Relaxed surfaces of Hg2CdS3 (Cmc21)

Miller indices refer to the conventional cell with roughly a = 12.5 Å, b = 7.2 Å, c = 6.8 Å. A slab's termination, or an adsorbate's site, needn't be the most stable one. Unless it was free, the lattice is the bulk crystal's, which may come from another functional.

A (110) slab (4 Cd, 8 Hg and 12 S atoms), relaxed in r2SCAN+rVV10 with the first 8 atoms held:
24
Lattice="6.7892 0 0 0 7.2025 0 0 0 24.7922" pbc="T T F"
S 2.558 1.211 11.344
Hg 6.785 1.194 11.348
Hg 3.391 6.006 11.361
S 5.952 5.989 11.364
Hg 3.391 2.403 13.441
S 5.952 2.415 13.428
Cd 0.005 4.801 13.435
S 2.539 4.811 13.451
S 2.527 1.426 7.137
S 6.041 5.736 7.092
Hg 3.896 6.704 7.471
Cd 0.299 0.654 7.769
S 5.911 2.336 9.234
S 2.613 4.925 9.191
Cd 3.345 2.52 9.294
Hg 0.083 4.717 9.328
Hg 0.173 0.841 15.18
Cd 3.488 6.267 15.299
S 2.595 1.385 15.625
S 5.963 5.812 15.6
Hg 0.791 3.754 17.347
Hg 4.2 3.476 17.404
S 6.014 2.015 17.587
S 2.619 5.215 17.587

A (110) slab (8 Cd, 16 Hg and 24 S atoms), relaxed in r2SCAN+rVV10:
48
Lattice="6.7892 0 0 0 14.4049 0 0 0 26.8761" pbc="T T F"
S 5.905 5.6 7.217
S 2.512 8.799 7.193
Hg 4.092 7.08 7.432
Hg 0.712 7.325 7.378
S 5.908 2.168 9.129
S 5.863 9.457 9.147
S 2.442 12.217 9.146
S 2.425 5.007 9.19
Cd 6.758 4.491 9.492
Hg 3.677 2.961 9.612
Hg 3.446 10.025 9.607
Cd 0.164 11.589 9.786
S 2.444 1.305 11.242
Hg 6.65 1.23 11.349
Hg 6.621 8.341 11.316
Cd 3.246 13.298 11.27
S 5.791 5.917 11.354
Cd 3.232 6.056 11.374
S 2.423 8.449 11.356
S 5.8 13.163 11.35
Hg 3.217 2.363 13.387
Hg 6.657 4.717 13.448
S 2.436 4.836 13.448
S 5.831 9.569 13.428
Hg 3.262 9.688 13.429
S 2.42 12.101 13.379
S 5.814 2.304 13.497
Hg 6.612 12.042 13.489
S 2.405 1.242 15.526
S 5.818 5.956 15.52
Cd 6.627 8.349 15.502
S 2.396 8.488 15.522
Hg 3.256 13.175 15.527
Cd 6.641 1.107 15.606
Hg 3.226 6.064 15.561
S 5.839 13.1 15.634
Cd 3.559 2.816 17.09
Hg 0.052 4.38 17.269
Hg 0.283 11.443 17.264
Cd 3.363 9.914 17.384
S 5.837 2.188 17.73
S 2.468 4.948 17.729
S 5.82 9.398 17.686
S 2.513 12.237 17.747
Hg 0.698 7.325 19.444
Hg 4.107 7.08 19.498
S 5.907 5.606 19.683
S 2.51 8.805 19.659
